Relaxed structures: Cmcm YGe(010) on P6/mmm YSi2(10-11)

4 cells of YGe(010) on 3 of YSi2(10-11), with [101] along [11-2-3]; the film is strained by −0.2% and −3.7% in the plane and +0.7% along its normal. The learned potential PET-MAD placed the film on the substrate, for up to three pairs of terminations. DFT then relaxed up to 6 Å on each side of the interface, with the rest of the substrate held and the rest of the film rigid, and the same atoms of each slab alone.

The strained slab of Cmcm YGe(010) alone (24 Ge and 24 Y atoms), relaxed in r2SCAN+rVV10:
48
Lattice="-2.0333 5.311 0 -10.1667 -5.311 0 0 0 26.88" pbc="T T F"
Y -7.549 -2.209 6.635
Y -11.107 -0.881 6.635
Y -2.466 0.447 6.635
Y -6.024 1.774 6.635
Ge -10.091 -3.536 7.127
Ge -5.007 -0.881 7.127
Ge -8.566 0.447 7.127
Ge -3.482 3.102 7.127
Ge -8.312 -4.201 8.97
Ge -3.228 -1.546 8.97
Ge -6.787 -0.218 8.97
Ge -1.703 2.438 8.97
Y -5.77 -2.874 9.564
Y -9.328 -1.546 9.564
Y -0.686 -0.218 9.564
Y -4.245 1.11 9.564
Y -8.311 -4.202 11.94
Y -3.228 -1.547 11.94
Y -6.786 -0.219 11.94
Y -1.703 2.436 11.94
Ge -5.769 -2.874 12.539
Ge -9.327 -1.547 12.539
Ge -0.686 -0.219 12.539
Ge -4.244 1.109 12.539
Ge -7.548 -2.209 14.341
Ge -11.106 -0.881 14.341
Ge -2.464 0.446 14.341
Ge -6.023 1.774 14.341
Y -10.09 -3.537 14.937
Y -5.007 -0.882 14.937
Y -8.565 0.446 14.937
Y -3.482 3.102 14.937
Y -7.55 -2.209 17.299
Y -11.108 -0.882 17.299
Y -2.466 0.446 17.299
Y -6.025 1.774 17.299
Ge -10.094 -3.537 17.914
Ge -5.011 -0.881 17.914
Ge -8.569 0.446 17.914
Ge -3.486 3.102 17.914
Ge -8.313 -4.197 19.738
Ge -3.229 -1.541 19.738
Ge -6.788 -0.214 19.738
Ge -1.704 2.442 19.738
Y -5.772 -2.868 20.224
Y -9.33 -1.54 20.224
Y -0.688 -0.212 20.224
Y -4.247 1.115 20.224

The interface (24 Ge, 30 Si and 39 Y atoms), relaxed in r2SCAN+rVV10:
93
Lattice="-2.0333 5.311 0 -10.1667 -5.311 0 0 0 40.96" pbc="T T F"
Si -8.133 -1.769 6.606
Si -4.066 -1.769 6.606
Si -2.033 3.542 6.606
Y -10.173 -3.919 7.316
Y -8.14 1.392 7.316
Y -4.073 1.392 7.316
Si -10.165 -0.86 7.425
Si -6.098 -0.86 7.425
Si -2.032 -0.86 7.425
Si -10.166 0.495 9.38
Si -6.099 0.495 9.38
Si -2.033 0.495 9.38
Y -8.131 -1.721 9.792
Y -4.064 -1.721 9.792
Y -2.031 3.59 9.792
Si -10.164 -3.994 10.228
Si -8.13 1.317 10.228
Si -4.064 1.317 10.228
Si -10.167 -2.405 11.965
Si -6.1 -2.405 11.965
Si -4.067 2.906 11.965
Y -10.167 0.64 12.405
Y -6.1 0.64 12.405
Y -2.033 0.64 12.405
Si -8.133 -1.626 12.844
Si -4.067 -1.626 12.844
Si -2.033 3.685 12.844
Si -8.163 -0.046 14.574
Si -4.039 -0.05 14.577
Si -2.057 5.254 14.605
Y -6.103 -2.317 15.002
Y -4.052 2.96 15.018
Y -10.208 -2.311 15.05
Si -6.085 0.732 15.433
Si -2.036 0.735 15.549
Si -10.192 0.766 15.46
Si -8.006 -3.11 17.325
Si -6.112 2.2 17.268
Si -1.951 2.276 17.372
Y -8.098 -0.06 17.472
Y -4.053 -0.025 17.55
Y -12.177 -0.022 17.644
Si -10.015 -2.197 18.173
Si -6.037 -2.116 18.332
Si -4.053 2.973 18.282
Ge -9.117 -0.983 20.208
Ge -3.994 1.405 20.267
Y -7.983 -3.596 20.366
Ge -0.152 0.02 20.536
Ge -5.293 -2.568 20.553
Y -1.408 2.586 20.556
Y -6.451 0.026 20.653
Y -2.783 -1.123 20.792
Y -9.065 -1.161 23.133
Y -3.947 1.472 23.186
Y -5.499 -2.506 23.266
Y -0.378 0.15 23.265
Ge -8.029 -3.808 23.811
Ge -2.928 -1.184 23.835
Ge -6.512 0.147 23.804
Ge -1.407 2.793 23.811
Ge -9.805 -3.168 25.609
Ge -4.722 -0.512 25.609
Ge -8.28 0.815 25.609
Ge -3.197 3.471 25.609
Y -7.264 -1.84 26.205
Y -10.823 -0.513 26.205
Y -2.181 0.815 26.205
Y -5.739 2.143 26.205
Y -9.806 -3.169 28.588
Y -4.723 -0.514 28.588
Y -8.281 0.814 28.588
Y -3.198 3.469 28.588
Ge -7.264 -1.842 29.187
Ge -10.823 -0.514 29.187
Ge -2.181 0.814 29.187
Ge -5.739 2.142 29.187
Ge -5.485 -2.503 30.959
Ge -9.043 -1.175 30.959
Ge -0.402 0.153 30.959
Ge -3.96 1.48 30.959
Y -8.028 -3.833 31.589
Y -2.945 -1.177 31.589
Y -6.503 0.15 31.589
Y -1.42 2.806 31.589
Y -5.489 -2.502 34.18
Y -9.048 -1.174 34.18
Y -0.406 0.154 34.18
Y -3.964 1.482 34.18
Ge -8.031 -3.829 34.429
Ge -2.947 -1.174 34.429
Ge -6.506 0.154 34.429
Ge -1.422 2.809 34.429

The strained slab of Cmcm YGe(010) alone (24 Ge and 24 Y atoms), relaxed in r2SCAN+rVV10:
48
Lattice="-2.0333 5.311 0 -10.1667 -5.311 0 0 0 28" pbc="T T F"
Ge -5.494 -2.511 6.947
Ge -9.053 -1.183 6.946
Ge -0.411 0.144 6.947
Ge -3.969 1.472 6.946
Y -8.036 -3.839 7.193
Y -2.952 -1.184 7.194
Y -6.511 0.144 7.193
Y -1.427 2.8 7.195
Y -5.492 -2.513 9.787
Y -9.05 -1.185 9.787
Y -0.409 0.142 9.787
Y -3.967 1.47 9.787
Ge -8.034 -3.841 10.448
Ge -2.951 -1.186 10.448
Ge -6.509 0.142 10.447
Ge -1.426 2.798 10.448
Ge -9.812 -3.177 12.216
Ge -4.729 -0.522 12.216
Ge -8.287 0.806 12.216
Ge -3.204 3.461 12.216
Y -7.271 -1.85 12.812
Y -10.83 -0.522 12.812
Y -2.188 0.805 12.812
Y -5.746 2.133 12.812
Y -9.813 -3.179 15.196
Y -4.73 -0.523 15.196
Y -8.288 0.804 15.196
Y -3.205 3.46 15.196
Ge -7.271 -1.851 15.794
Ge -10.829 -0.523 15.794
Ge -2.188 0.804 15.794
Ge -5.746 2.132 15.794
Ge -5.492 -2.512 17.566
Ge -9.05 -1.185 17.566
Ge -0.408 0.143 17.566
Ge -3.967 1.471 17.566
Y -8.035 -3.842 18.196
Y -2.951 -1.187 18.196
Y -6.51 0.141 18.196
Y -1.426 2.796 18.196
Y -5.496 -2.511 20.787
Y -9.055 -1.183 20.787
Y -0.413 0.144 20.787
Y -3.971 1.472 20.787
Ge -8.038 -3.839 21.036
Ge -2.954 -1.183 21.036
Ge -6.513 0.144 21.036
Ge -1.429 2.8 21.036
